Relaxed structures: I41/amd Sn(101) on Fm-3m HfB12(110)

4 cells of Sn(101) on 2 of HfB12(110), with [13-1] along [1-1-2]; the film is strained by +2.6% and −3.7% in the plane and +1.1% along its normal. The learned potential PET-MAD placed the film on the substrate, for up to three pairs of terminations. DFT then relaxed up to 6 Å on each side of the interface, with the rest of the substrate held and the rest of the film rigid, and the same atoms of each slab alone.

The interface (96 B, 8 Hf and 40 Sn atoms), relaxed in r2SCAN+rVV10:
144
Lattice="5.2068 7.3636 0 -5.2068 7.3636 0 0 0 38.4" pbc="T T F"
B -0.619 2.184 7.735
B 0.958 2.848 7.692
B 0.966 4.519 7.688
B -0.6 5.2 7.726
B -3.037 7.362 7.692
B 2.17 7.362 7.692
B -0.619 9.548 7.735
B 0.958 10.212 7.692
B 0.966 11.883 7.688
B -0.6 12.563 7.726
B -1.648 6.418 8.085
B 3.558 6.418 8.085
B -1.65 8.316 8.097
B 3.556 8.316 8.097
B -0.379 3.688 8.429
B -3.411 5.884 8.367
B 1.796 5.884 8.367
B -3.421 8.838 8.358
B 1.786 8.838 8.358
B -0.379 11.052 8.429
B -4.239 7.361 9.052
B 0.968 7.361 9.052
B -0.729 7.361 9.229
B 4.478 7.361 9.229
Hf -2.585 3.681 9.493
Hf -2.585 11.045 9.493
B -0.099 3.683 10.126
B -3.459 6.088 10.123
B -1.707 6.12 10.053
B 1.747 6.088 10.123
B 3.5 6.12 10.053
B -3.461 8.637 10.121
B -1.703 8.605 10.056
B 1.746 8.637 10.121
B 3.503 8.605 10.056
B -0.099 11.047 10.126
B -0.888 2.39 10.98
B 0.878 2.441 10.96
B 0.876 4.924 10.963
B -0.892 4.973 10.978
B -2.604 7.363 10.974
B 2.603 7.363 10.974
B -0.888 9.754 10.98
B 0.878 9.805 10.96
B -0.892 12.336 10.978
B 0.876 12.288 10.963
Hf 0 0 11.851
B -1.768 3.682 11.851
B 1.768 3.682 11.851
Hf 0 7.364 11.851
B -1.768 11.045 11.851
B 1.768 11.045 11.851
B 2.61 7.344 12.644
B -2.592 7.392 12.642
B -0.916 2.431 12.749
B -0.912 4.939 12.75
B 0.877 9.808 12.748
B 0.874 12.285 12.747
B 0.858 2.497 12.765
B 0.862 4.877 12.767
B -0.896 9.847 12.781
B -0.899 12.247 12.775
B -3.489 6.131 13.531
B 1.71 6.085 13.536
B 1.71 8.599 13.539
B -3.497 8.652 13.523
B -1.743 6.127 13.561
B 3.464 6.076 13.553
B 3.457 8.616 13.561
B -1.744 8.66 13.565
B -0.081 3.692 13.712
B 0.036 11.046 13.717
Hf -2.615 3.708 14.204
Hf 2.58 3.702 14.343
B 4.366 7.345 14.342
B -4.371 7.394 14.349
B 0.836 7.342 14.373
B -0.837 7.388 14.359
B 1.721 6.11 15.334
B 3.497 6.138 15.337
B -3.483 6.195 15.323
B 1.725 8.531 15.338
B 3.494 8.515 15.343
B -3.48 8.638 15.307
B -0.241 3.693 15.424
B -1.721 6.232 15.355
B -1.706 8.579 15.358
B 0.158 11.036 15.437
B 0.88 2.451 16.197
B 0.865 4.948 16.25
B -0.819 9.728 16.238
B -0.844 12.341 16.229
B -0.832 2.298 16.276
B -0.828 5.086 16.283
B 2.591 7.324 16.25
B -2.64 7.421 16.253
B 0.873 9.664 16.285
B 0.866 12.415 16.26
B -1.761 3.654 16.618
Hf 0.014 7.337 16.641
Hf -5.185 7.363 16.596
B 1.751 11.036 16.641
B 1.807 3.704 17.004
B -1.721 11.048 16.955
Sn 0.33 2.224 18.598
Sn -2.697 7.49 18.619
Sn 2.8 7.456 18.553
Sn -0.091 12.531 18.629
Sn -1.431 4.859 18.695
Sn -0.577 9.585 18.67
Sn 1.511 4.933 19.107
Sn 2.142 9.957 19.977
Sn -3.493 5.892 21.609
Sn -2.136 11.314 21.56
Sn -0.768 2.092 21.747
Sn 0.45 7.55 21.715
Sn -0.823 4.981 22.521
Sn 3.165 6.819 22.544
Sn 0.539 10.527 22.544
Sn -3.288 8.749 22.552
Sn 1.655 4.356 24.396
Sn -0.948 8.038 24.396
Sn 2.957 9.879 24.396
Sn 0.354 13.561 24.396
Sn 0.518 1.716 25.312
Sn -2.086 5.398 25.312
Sn 1.819 7.239 25.312
Sn -0.784 10.921 25.312
Sn 0.185 4.837 27.196
Sn 4.09 6.678 27.196
Sn -2.419 8.518 27.196
Sn 1.486 10.359 27.196
Sn -0.952 2.201 28.182
Sn -3.556 5.883 28.182
Sn 0.349 7.724 28.182
Sn -2.254 11.406 28.182
Sn -1.134 5.238 29.983
Sn 2.771 7.079 29.983
Sn -3.737 8.92 29.983
Sn 0.168 10.761 29.983
Sn 1.584 4.447 30.898
Sn -1.019 8.129 30.898
Sn 2.886 9.969 30.898
Sn 0.282 13.651 30.898

The strained slab of I41/amd Sn(101) alone (40 Sn atoms), relaxed in r2SCAN+rVV10:
40
Lattice="5.2068 7.3636 0 -5.2068 7.3636 0 0 0 25.6" pbc="T T F"
Sn 0.564 1.848 6.84
Sn -2.038 5.531 6.85
Sn -0.743 11.053 6.833
Sn 1.87 7.372 6.857
Sn 0.653 4.745 7.674
Sn 4.561 6.585 7.675
Sn -1.955 8.431 7.678
Sn 1.945 10.274 7.678
Sn -0.889 2.274 9.532
Sn -3.49 5.958 9.54
Sn 0.41 7.799 9.54
Sn -2.185 11.479 9.533
Sn -0.691 5.159 10.47
Sn 3.213 7.002 10.468
Sn -3.297 8.845 10.472
Sn 0.61 10.684 10.475
Sn 1.606 4.56 12.345
Sn -0.997 8.242 12.345
Sn 2.908 10.083 12.345
Sn 0.304 13.764 12.345
Sn 0.468 1.919 13.261
Sn -2.135 5.601 13.261
Sn 1.77 7.442 13.261
Sn -0.833 11.124 13.261
Sn 0.135 5.04 15.146
Sn 4.041 6.881 15.146
Sn -2.468 8.722 15.146
Sn 1.437 10.563 15.146
Sn -1.002 2.405 16.132
Sn 2.904 4.246 16.132
Sn -3.605 6.087 16.132
Sn 0.3 7.927 16.132
Sn -1.183 5.442 17.932
Sn 2.722 7.283 17.932
Sn -3.786 9.124 17.932
Sn 0.119 10.965 17.932
Sn 1.535 4.65 18.848
Sn -1.069 8.332 18.848
Sn 2.836 10.173 18.848
Sn 0.233 13.855 18.848

The interface (96 B, 8 Hf and 40 Sn atoms), relaxed in r2SCAN+rVV10:
144
Lattice="5.2068 7.3636 0 -5.2068 7.3636 0 0 0 38.4" pbc="T T F"
B -1.723 3.676 7.673
B 1.742 3.676 7.672
Hf -5.198 7.362 7.704
Hf 0.009 7.362 7.704
B -1.723 11.04 7.673
B 1.742 11.04 7.672
B -0.825 2.289 7.944
B 0.835 2.297 7.947
B -0.825 9.653 7.944
B 0.835 9.661 7.947
B -0.826 5.064 7.959
B 0.838 5.055 7.966
B -0.826 12.428 7.959
B 0.838 12.419 7.966
B -2.611 7.365 8.052
B 2.596 7.365 8.052
B -0.007 3.675 8.82
B -0.007 11.039 8.82
B -3.489 6.181 8.918
B -1.707 6.196 8.912
B 1.718 6.181 8.918
B 3.5 6.196 8.912
B -3.489 8.546 8.914
B -1.708 8.532 8.909
B 1.718 8.546 8.914
B 3.499 8.532 8.909
B -4.362 7.366 9.944
B -0.837 7.365 9.946
B 0.845 7.366 9.944
B 4.37 7.365 9.946
Hf -2.601 3.687 10.067
Hf 2.606 3.687 10.067
B -0.001 3.682 10.569
B -0.001 11.045 10.569
B -3.472 6.077 10.706
B -1.732 6.078 10.703
B 1.735 6.077 10.706
B 3.475 6.078 10.703
B -3.473 8.653 10.704
B -1.732 8.654 10.7
B 1.734 8.653 10.704
B 3.475 8.654 10.7
B -0.88 2.459 11.525
B 0.882 2.461 11.525
B -0.881 4.905 11.524
B 0.882 4.905 11.524
B -0.88 9.823 11.525
B 0.882 9.825 11.525
B -0.881 12.268 11.524
B 0.882 12.268 11.524
B -2.601 7.366 11.579
B 2.606 7.366 11.579
Hf 5.145 7.304 12.249
Hf 0.151 7.423 12.307
B -1.802 3.669 12.411
B -1.807 11.06 12.477
B 1.73 11.061 12.455
B 1.701 3.666 12.556
B 0.828 2.252 13.272
B 0.874 5.05 13.297
B -2.404 7.289 13.32
B 2.667 7.441 13.271
B 0.811 9.781 13.289
B 0.836 12.335 13.308
B -0.897 12.351 13.297
B -0.891 2.561 13.353
B -0.919 4.756 13.421
B -0.986 9.787 13.372
B -3.614 6.266 14.116
B -3.631 8.279 14.082
B 1.735 8.663 14.134
B 0.277 3.67 14.161
B 1.8 6.197 14.203
B 3.558 6.237 14.162
B 3.536 8.678 14.171
B -0.047 11.041 14.173
B -1.867 5.913 14.307
B -1.935 8.664 14.367
B -0.901 7.28 14.842
Hf 2.415 10.942 14.835
Hf 2.696 3.836 14.862
B 0.801 7.448 14.938
B -4.346 7.314 15.427
B 4.356 7.46 15.406
B 0.43 3.932 15.846
B -3.297 8.709 15.776
B -3.446 5.832 15.85
B 3.416 6.086 15.936
B 3.579 8.963 15.914
B -0.259 10.829 15.854
B 1.748 8.614 15.992
B -1.677 6.199 16.075
B 1.699 6.55 16.081
B -1.626 8.173 16.125
B -0.8 12.238 16.531
B 1.122 2.628 16.621
B -0.758 2.96 16.631
B -0.841 4.752 16.703
B 0.677 5.429 16.698
B -2.999 7.237 16.742
B 3.039 7.57 16.732
B 0.907 9.958 16.739
B 0.878 11.848 16.691
B -0.72 9.418 16.815
Sn -2.718 10.152 18.5
Sn 3.9 7.682 18.844
Sn 0.122 6.016 18.919
Sn -1.14 3.279 19.047
Sn -3.613 7.292 18.996
Sn 1.38 11.669 19.001
Sn 0.063 9.017 19.067
Sn 2.748 5.257 19.892
Sn 0.982 2.745 21.386
Sn -1.753 6.57 21.399
Sn 2.365 8.385 21.456
Sn -0.201 12.015 21.608
Sn 1.103 5.738 22.403
Sn -1.444 9.402 22.404
Sn -2.675 3.881 22.456
Sn 5.045 7.542 22.501
Sn -0.403 3.279 24.293
Sn 3.502 5.12 24.293
Sn -3.006 6.96 24.293
Sn 0.899 8.801 24.293
Sn -0.239 6.161 25.209
Sn 3.667 8.002 25.209
Sn -2.842 9.843 25.209
Sn 1.063 11.684 25.209
Sn -1.873 3.759 27.093
Sn 2.032 5.6 27.093
Sn -4.477 7.441 27.093
Sn -0.571 9.281 27.093
Sn 0.895 2.964 28.079
Sn -1.709 6.646 28.079
Sn 2.196 8.487 28.079
Sn -0.407 12.169 28.079
Sn 0.713 6.002 29.88
Sn 4.619 7.842 29.88
Sn -1.89 9.683 29.88
Sn 2.015 11.524 29.88
Sn -0.474 3.369 30.795
Sn 3.431 5.21 30.795
Sn -3.077 7.051 30.795
Sn 0.828 8.892 30.795

The slab of Fm-3m HfB12(110) alone (96 B and 8 Hf atoms), relaxed in r2SCAN+rVV10:
104
Lattice="5.2068 7.3636 0 -5.2068 7.3636 0 0 0 22.4" pbc="T T F"
B -1.723 3.676 6.658
B 1.742 3.676 6.657
Hf -5.198 7.362 6.689
Hf 0.009 7.362 6.689
B -1.723 11.04 6.658
B 1.742 11.04 6.657
B -0.825 2.289 6.929
B 0.835 2.297 6.932
B -0.826 5.064 6.944
B -0.825 9.653 6.929
B 0.835 9.661 6.932
B -0.826 12.428 6.944
B 0.838 5.055 6.952
B -2.611 7.365 7.038
B 2.596 7.365 7.038
B 0.838 12.419 6.952
B -0.007 3.675 7.806
B -0.007 11.039 7.806
B -3.489 6.181 7.904
B -1.707 6.196 7.897
B 1.718 6.181 7.904
B 3.5 6.196 7.897
B -3.489 8.546 7.899
B -1.708 8.532 7.894
B 1.718 8.546 7.899
B 3.499 8.532 7.894
B -4.362 7.366 8.93
B -0.837 7.365 8.931
B 0.845 7.366 8.93
B 4.37 7.365 8.931
Hf -2.601 3.687 9.052
Hf 2.606 3.687 9.052
B -0.001 3.682 9.555
B -0.001 11.045 9.555
B -3.472 6.077 9.691
B -1.732 6.078 9.688
B 1.735 6.077 9.691
B 3.475 6.078 9.688
B -3.473 8.653 9.69
B -1.732 8.654 9.685
B 1.734 8.653 9.69
B 3.475 8.654 9.685
B -0.88 2.459 10.511
B 0.882 2.461 10.51
B -0.881 4.905 10.509
B 0.882 4.905 10.509
B -0.88 9.823 10.511
B 0.882 9.825 10.51
B -0.881 12.268 10.509
B 0.882 12.268 10.509
B -2.601 7.366 10.564
B 2.606 7.366 10.564
Hf 0.005 7.378 11.19
Hf 5.206 7.362 11.193
B -1.751 3.651 11.435
B 1.751 11.076 11.434
B 1.76 3.657 11.469
B -1.76 11.072 11.468
B 0.885 2.264 12.247
B -0.885 12.462 12.246
B -0.871 2.33 12.263
B -2.293 7.333 12.338
B 2.298 7.389 12.336
B 0.871 12.395 12.261
B -0.831 4.795 12.378
B 0.829 9.926 12.369
B 0.903 4.82 12.471
B -0.906 9.905 12.467
B 3.54 6.415 13.014
B -3.538 8.311 13.015
B -3.512 6.278 13.06
B 3.51 8.449 13.064
B -1.756 5.942 13.206
B 1.746 8.776 13.19
B 0.07 3.359 13.395
B 1.856 6.012 13.391
B -1.852 8.712 13.387
B -0.071 11.365 13.392
B -0.857 7.308 13.689
B 0.856 7.414 13.691
Hf -2.602 11.045 13.711
Hf 2.602 11.036 13.694
B -4.316 7.33 14.357
B 4.318 7.392 14.356
B 3.262 5.98 14.735
B -3.261 8.746 14.738
B -3.445 5.815 14.859
B 3.46 8.909 14.873
B 0.914 2.763 14.991
B -0.773 3.04 15.034
B -1.516 6.251 15.012
B 1.521 8.481 15.003
B 0.775 11.686 15.029
B -0.91 11.964 14.99
B 1.505 6.59 15.142
B -1.501 8.138 15.139
B -0.978 4.684 15.541
B -2.936 7.246 15.508
B 2.938 7.483 15.512
B 0.981 10.043 15.534
B 0.26 5.652 15.78
B -0.258 9.077 15.78
B 0.442 4.039 15.881
B -0.437 10.69 15.882

The interface (96 B, 8 Hf and 40 Sn atoms), relaxed in r2SCAN+rVV10:
144
Lattice="5.2068 7.3636 0 -5.2068 7.3636 0 0 0 38.4" pbc="T T F"
B -1.158 2.258 7.221
B -1.16 5.118 7.226
B -1.158 9.621 7.221
B -1.16 12.481 7.226
B -0.507 3.687 7.476
B -0.507 11.051 7.476
B -1.922 6.425 7.79
B 3.285 6.425 7.79
B -1.912 8.308 7.786
B 3.295 8.308 7.786
B -0.623 7.364 8.588
B 4.584 7.364 8.588
B -4.115 7.365 8.71
B 1.092 7.365 8.71
Hf -2.424 3.685 8.921
Hf -2.424 11.049 8.921
B -0.037 3.684 9.193
B -3.236 6.011 9.157
B 1.971 6.011 9.157
B -3.237 8.72 9.154
B 1.97 8.72 9.154
B -0.037 11.047 9.193
B -1.583 6.188 9.508
B 3.624 6.188 9.508
B -1.582 8.541 9.508
B 3.624 8.541 9.508
B 1.024 2.576 10.071
B 1.024 4.787 10.071
B 1.024 9.94 10.071
B 1.024 12.151 10.071
B -2.783 7.365 10.236
B 2.424 7.365 10.236
B -0.75 2.408 10.283
B -0.751 4.958 10.28
B -0.75 9.771 10.283
B -0.751 12.322 10.28
B -1.674 3.684 11.177
B 1.851 3.682 11.179
B -1.674 11.048 11.177
B 1.85 11.045 11.179
Hf -0.107 7.366 11.307
Hf 5.1 7.366 11.307
B 0.896 2.409 11.927
B 0.897 4.954 11.927
B -2.666 7.364 11.928
B 2.541 7.364 11.928
B 0.896 9.773 11.927
B 0.897 12.318 11.927
B -0.844 2.417 12.027
B -0.843 4.946 12.026
B -0.844 9.781 12.027
B -0.843 12.309 12.026
B 3.442 6.129 12.75
B -1.743 8.575 12.747
B 1.671 6.144 12.818
B 3.447 8.576 12.785
B 0.061 3.682 12.901
B -3.519 6.125 12.892
B -1.759 6.114 12.886
B 1.689 8.615 12.898
B -3.471 8.662 12.932
B 0.145 11.044 12.91
Hf 2.597 3.764 13.447
Hf -2.44 3.662 13.512
B 4.292 7.321 13.687
B -4.443 7.383 13.728
B 0.714 7.373 13.696
B -0.972 7.401 13.834
B -1.955 8.853 14.412
B 3.385 6 14.474
B 3.333 8.55 14.532
B 0.041 3.677 14.582
B 1.63 6.246 14.621
B 0.335 11.036 14.639
B -1.813 6.099 14.739
B -3.582 6.318 14.826
B 1.568 8.358 14.808
B -3.628 8.546 14.793
B -1.082 10.133 15.194
B -1.003 12.032 15.223
B -1.023 2.384 15.267
B 0.792 5.024 15.379
B -0.918 4.898 15.611
B 2.678 7.196 15.64
B -2.442 7.534 15.614
B 0.645 2.4 15.713
B 0.547 9.58 15.682
B 0.659 12.466 15.712
Hf 5.004 7.463 16.008
B -1.966 3.518 16.133
B 1.552 10.962 16.118
Hf -0.07 7.202 16.169
B 1.654 3.807 16.252
B -1.88 11.102 16.416
B -0.961 9.591 16.848
B -0.846 12.543 16.878
B -0.85 2.401 16.966
B 0.513 4.913 17.064
B 3.342 6.559 17.237
B -1.949 8.186 17.158
B 0.586 3.206 17.399
B -0.993 4.117 17.376
B 0.669 10.086 17.39
B 0.794 11.921 17.411
Sn 1.631 6.085 18.69
Sn 4.094 8.193 18.725
Sn -2.633 4.955 18.795
Sn -3.589 9.108 18.847
Sn -1.029 11.163 18.806
Sn -1.311 7.369 19.223
Sn 1.359 8.957 19.329
Sn 1.2 4.279 21.036
Sn -3.132 4.524 21.614
Sn 4.209 7.8 21.724
Sn -0.504 6.595 22.04
Sn 0.845 9.27 22.395
Sn -2.103 9.664 22.418
Sn -0.965 3.1 22.954
Sn -3.667 7.103 22.956
Sn 2.917 5.536 23.101
Sn 1.345 2.809 24.849
Sn -1.258 6.491 24.849
Sn 2.647 8.332 24.849
Sn 0.043 12.014 24.849
Sn -2.396 3.85 25.765
Sn 1.509 5.691 25.765
Sn -4.999 7.532 25.765
Sn -1.094 9.373 25.765
Sn -0.126 3.289 27.65
Sn -2.729 6.971 27.65
Sn 1.176 8.812 27.65
Sn -1.427 12.494 27.65
Sn 0.039 6.177 28.636
Sn 3.944 8.018 28.636
Sn -2.564 9.859 28.636
Sn 1.341 11.7 28.636
Sn -1.444 3.691 30.436
Sn 2.461 5.532 30.436
Sn -4.047 7.373 30.436
Sn -0.142 9.214 30.436
Sn 1.274 2.899 31.352
Sn -1.33 6.581 31.352
Sn 2.575 8.422 31.352
Sn -0.028 12.104 31.352
